Relaxed structures: R-3m RbDyO2(0001) on P42/mnm SnO2(101)

8 cells of RbDyO2(0001) on 3 of SnO2(101), with [1-100] along [10-1]; the film is strained by +2.8% and −4.5% in the plane and +0.5% along its normal. The learned potential PET-MAD placed the film on the substrate, for up to three pairs of terminations. DFT then relaxed up to 6 Å on each side of the interface, with the rest of the substrate held and the rest of the film rigid, and the same atoms of each slab alone.

The interface (24 Dy, 132 O, 24 Rb and 42 Sn atoms), relaxed in r2SCAN+rVV10:
222
Lattice="0 5.7317 0 -14.2559 0 0 0 0 53.76" pbc="T T F"
O -13.379 0.989 7.164
O -8.627 0.989 7.164
O -3.876 0.989 7.164
O -12.761 3.851 7.163
O -8.009 3.851 7.163
O -3.257 3.851 7.163
Sn -12.061 2.227 8.037
Sn -7.309 2.227 8.037
Sn -2.557 2.227 8.037
Sn -14.074 5.092 8.037
Sn -9.322 5.092 8.037
Sn -4.57 5.092 8.037
O -10.97 0.513 8.735
O -6.218 0.513 8.735
O -1.466 0.513 8.735
O -10.415 3.379 8.737
O -5.663 3.379 8.737
O -0.911 3.379 8.737
O -12.801 2.027 9.918
O -8.049 2.027 9.918
O -3.297 2.027 9.918
O -13.335 4.892 9.919
O -8.584 4.892 9.919
O -3.832 4.892 9.919
Sn -11.848 0.357 10.644
Sn -7.097 0.357 10.644
Sn -2.345 0.357 10.644
Sn -9.536 3.222 10.644
Sn -4.784 3.222 10.644
Sn -0.032 3.222 10.644
O -10.431 1.568 11.465
O -5.679 1.568 11.465
O -0.927 1.568 11.465
O -10.956 4.433 11.463
O -6.204 4.433 11.463
O -1.452 4.433 11.463
O -12.803 0.232 12.492
O -8.052 0.232 12.492
O -3.299 0.232 12.492
O -13.332 3.098 12.492
O -8.58 3.098 12.492
O -3.828 3.098 12.492
Sn -9.504 1.436 13.304
Sn -4.752 1.436 13.304
Sn 0 1.436 13.304
Sn -11.88 4.302 13.304
Sn -7.128 4.302 13.304
Sn -2.376 4.302 13.304
O -10.956 2.64 14.116
O -6.204 2.64 14.116
O -1.452 2.64 14.116
O -10.427 5.506 14.116
O -5.676 5.506 14.116
O -0.923 5.506 14.116
O -13.332 1.306 15.149
O -8.58 1.306 15.149
O -3.828 1.306 15.149
O -12.803 4.172 15.149
O -8.052 4.172 15.149
O -3.299 4.172 15.149
Sn -11.88 2.51 15.961
Sn -7.128 2.51 15.961
Sn -2.376 2.51 15.961
Sn -9.504 5.376 15.961
Sn -4.752 5.376 15.961
Sn 0 5.376 15.961
O -10.956 0.848 16.773
O -6.204 0.848 16.773
O -1.452 0.848 16.773
O -10.427 3.714 16.773
O -5.676 3.714 16.773
O -0.923 3.714 16.773
O -12.803 2.38 17.806
O -8.052 2.38 17.806
O -3.299 2.38 17.806
O -13.332 5.246 17.806
O -8.58 5.246 17.806
O -3.828 5.246 17.806
Sn -11.88 0.718 18.618
Sn -7.128 0.718 18.618
Sn -2.376 0.718 18.618
Sn -9.504 3.584 18.618
Sn -4.752 3.584 18.618
Sn 0 3.584 18.618
O -10.427 1.922 19.43
O -5.676 1.922 19.43
O -0.923 1.922 19.43
O -10.956 4.788 19.43
O -6.204 4.788 19.43
O -1.452 4.788 19.43
O -12.802 0.586 20.467
O -8.05 0.585 20.467
O -3.301 0.585 20.468
O -13.331 3.454 20.465
O -8.577 3.453 20.465
O -3.829 3.452 20.465
Sn -14.222 1.794 21.27
Sn -9.469 1.793 21.272
Sn -4.719 1.793 21.275
Sn -11.908 4.652 21.272
Sn -7.157 4.65 21.274
Sn -2.41 4.65 21.274
O -10.444 0.135 22.024
O -5.7 0.139 22.03
O -0.948 0.136 22.021
O -10.928 3.002 22.047
O -1.43 2.999 22.046
O -6.17 3.006 22.06
O -13.339 1.634 23.19
O -8.58 1.635 23.193
O -3.838 1.631 23.199
O -12.789 4.497 23.192
O -8.034 4.497 23.198
O -3.297 4.49 23.197
Sn -11.701 2.778 23.905
Sn -6.946 2.778 23.917
Sn -2.197 2.77 23.905
Sn -9.666 5.646 23.866
Sn -4.929 5.643 23.873
Sn -0.168 5.642 23.858
O -10.953 1.169 24.816
O -6.205 1.17 24.842
O -1.447 1.162 24.824
O -10.428 4.068 24.828
O -0.927 4.063 24.82
O -5.698 4.082 24.863
Rb -11.261 5.401 27.382
Rb -7.621 5.411 27.352
Rb -4.141 5.377 27.43
Rb -0.626 5.429 27.433
O -13.053 4.401 29.38
O -9.476 4.4 29.363
O -5.912 4.402 29.364
O -2.363 4.402 29.379
O -11.269 1.418 29.493
O -7.695 1.412 29.468
O -4.134 1.41 29.487
O -0.578 1.417 29.51
Dy -11.263 3.419 30.438
Dy -7.701 3.415 30.43
Dy -4.139 3.411 30.453
Dy -0.573 3.417 30.45
Dy -13.045 0.558 30.581
Dy -9.479 0.557 30.561
Dy -5.921 0.557 30.576
Dy -2.358 0.557 30.592
O -13.044 2.522 31.681
O -9.477 2.519 31.667
O -5.922 2.519 31.673
O -2.361 2.521 31.685
O -11.259 5.314 31.731
O -7.701 5.313 31.725
O -4.143 5.312 31.739
O -0.574 5.312 31.743
Rb -11.265 1.579 33.777
Rb -7.701 1.579 33.777
Rb -4.137 1.579 33.777
Rb -0.573 1.579 33.777
Rb -13.047 4.445 33.777
Rb -9.483 4.445 33.777
Rb -5.919 4.445 33.777
Rb -2.355 4.445 33.777
O -13.047 0.604 35.877
O -9.483 0.604 35.877
O -5.919 0.604 35.877
O -2.355 0.604 35.877
O -11.265 3.47 35.877
O -7.701 3.47 35.877
O -4.137 3.47 35.877
O -0.573 3.47 35.877
Dy -13.047 2.534 37.032
Dy -9.483 2.534 37.032
Dy -5.919 2.534 37.032
Dy -2.355 2.534 37.032
Dy -11.265 5.4 37.032
Dy -7.701 5.4 37.032
Dy -4.137 5.4 37.032
Dy -0.573 5.4 37.032
O -11.265 1.598 38.188
O -7.701 1.598 38.188
O -4.137 1.598 38.188
O -0.573 1.598 38.188
O -13.047 4.464 38.188
O -9.483 4.464 38.188
O -5.919 4.464 38.188
O -2.355 4.464 38.188
Rb -13.047 0.624 40.288
Rb -9.483 0.624 40.288
Rb -5.919 0.624 40.288
Rb -2.355 0.624 40.288
Rb -11.265 3.49 40.288
Rb -7.701 3.49 40.288
Rb -4.137 3.49 40.288
Rb -0.573 3.49 40.288
O -11.272 5.5 42.337
O -7.708 5.5 42.337
O -4.144 5.5 42.337
O -0.58 5.5 42.337
O -13.053 2.566 42.39
O -9.489 2.566 42.39
O -5.925 2.566 42.39
O -2.361 2.566 42.39
Dy -13.052 4.524 43.482
Dy -9.488 4.524 43.482
Dy -5.924 4.524 43.482
Dy -2.36 4.524 43.482
Dy -11.27 1.674 43.608
Dy -7.707 1.674 43.608
Dy -4.143 1.674 43.608
Dy -0.579 1.674 43.608
O -11.27 3.658 44.614
O -7.707 3.658 44.614
O -4.143 3.658 44.614
O -0.579 3.658 44.614
O -13.051 0.678 44.725
O -9.487 0.678 44.725
O -5.923 0.678 44.725
O -2.359 0.678 44.725
Rb -11.265 5.422 46.575
Rb -7.702 5.422 46.575
Rb -4.138 5.422 46.575
Rb -0.574 5.422 46.575

The strained slab of R-3m RbDyO2(0001) alone (24 Dy, 48 O and 24 Rb atoms), relaxed in r2SCAN+rVV10:
96
Lattice="0 5.7317 0 -14.2559 0 0 0 0 33.6" pbc="T T F"
Rb -11.27 5.381 7.321
Rb -7.706 5.383 7.321
Rb -4.141 5.38 7.32
Rb -0.579 5.383 7.32
O -13.053 4.396 9.082
O -9.489 4.396 9.082
O -5.926 4.396 9.082
O -2.361 4.396 9.082
O -11.271 1.401 9.213
O -7.708 1.401 9.213
O -4.144 1.401 9.213
O -0.58 1.401 9.213
Dy -11.271 3.39 10.225
Dy -7.708 3.39 10.224
Dy -4.144 3.389 10.225
Dy -0.58 3.39 10.224
Dy -13.053 0.542 10.359
Dy -9.489 0.542 10.359
Dy -5.925 0.542 10.359
Dy -2.361 0.542 10.359
O -13.053 2.514 11.417
O -9.489 2.514 11.417
O -5.925 2.514 11.417
O -2.362 2.514 11.417
O -11.271 5.299 11.48
O -7.707 5.299 11.48
O -4.144 5.299 11.479
O -0.579 5.3 11.479
Rb -11.268 1.577 13.545
Rb -7.705 1.577 13.545
Rb -4.141 1.577 13.545
Rb -0.577 1.577 13.545
Rb -13.05 4.443 13.545
Rb -9.486 4.443 13.545
Rb -5.922 4.443 13.545
Rb -2.359 4.443 13.545
O -13.05 0.601 15.645
O -9.486 0.601 15.645
O -5.922 0.601 15.645
O -2.358 0.601 15.645
O -11.268 3.467 15.645
O -7.704 3.467 15.645
O -4.14 3.467 15.645
O -0.576 3.467 15.645
Dy -13.05 2.531 16.801
Dy -9.486 2.531 16.801
Dy -5.922 2.531 16.801
Dy -2.358 2.531 16.801
Dy -11.268 5.397 16.801
Dy -7.704 5.397 16.801
Dy -4.14 5.397 16.801
Dy -0.576 5.397 16.801
O -11.268 1.595 17.956
O -7.704 1.595 17.956
O -4.14 1.595 17.956
O -0.576 1.595 17.956
O -13.05 4.461 17.956
O -9.486 4.461 17.956
O -5.922 4.461 17.956
O -2.358 4.461 17.956
Rb -13.05 0.622 20.056
Rb -9.486 0.622 20.056
Rb -5.922 0.622 20.056
Rb -2.359 0.622 20.056
Rb -11.268 3.487 20.056
Rb -7.705 3.487 20.056
Rb -4.141 3.487 20.056
Rb -0.577 3.487 20.056
O -11.275 5.498 22.105
O -7.711 5.498 22.105
O -4.147 5.498 22.105
O -0.583 5.498 22.105
O -13.056 2.563 22.158
O -9.492 2.563 22.158
O -5.928 2.563 22.158
O -2.364 2.563 22.158
Dy -13.055 4.521 23.25
Dy -9.491 4.521 23.25
Dy -5.927 4.521 23.25
Dy -2.363 4.521 23.25
Dy -11.274 1.672 23.376
Dy -7.71 1.672 23.376
Dy -4.146 1.672 23.376
Dy -0.582 1.672 23.376
O -11.274 3.655 24.382
O -7.71 3.655 24.382
O -4.146 3.655 24.382
O -0.582 3.655 24.382
O -13.055 0.675 24.494
O -9.491 0.675 24.494
O -5.927 0.675 24.494
O -2.363 0.675 24.494
Rb -11.269 5.42 26.343
Rb -7.705 5.42 26.343
Rb -4.141 5.42 26.343
Rb -0.577 5.42 26.343
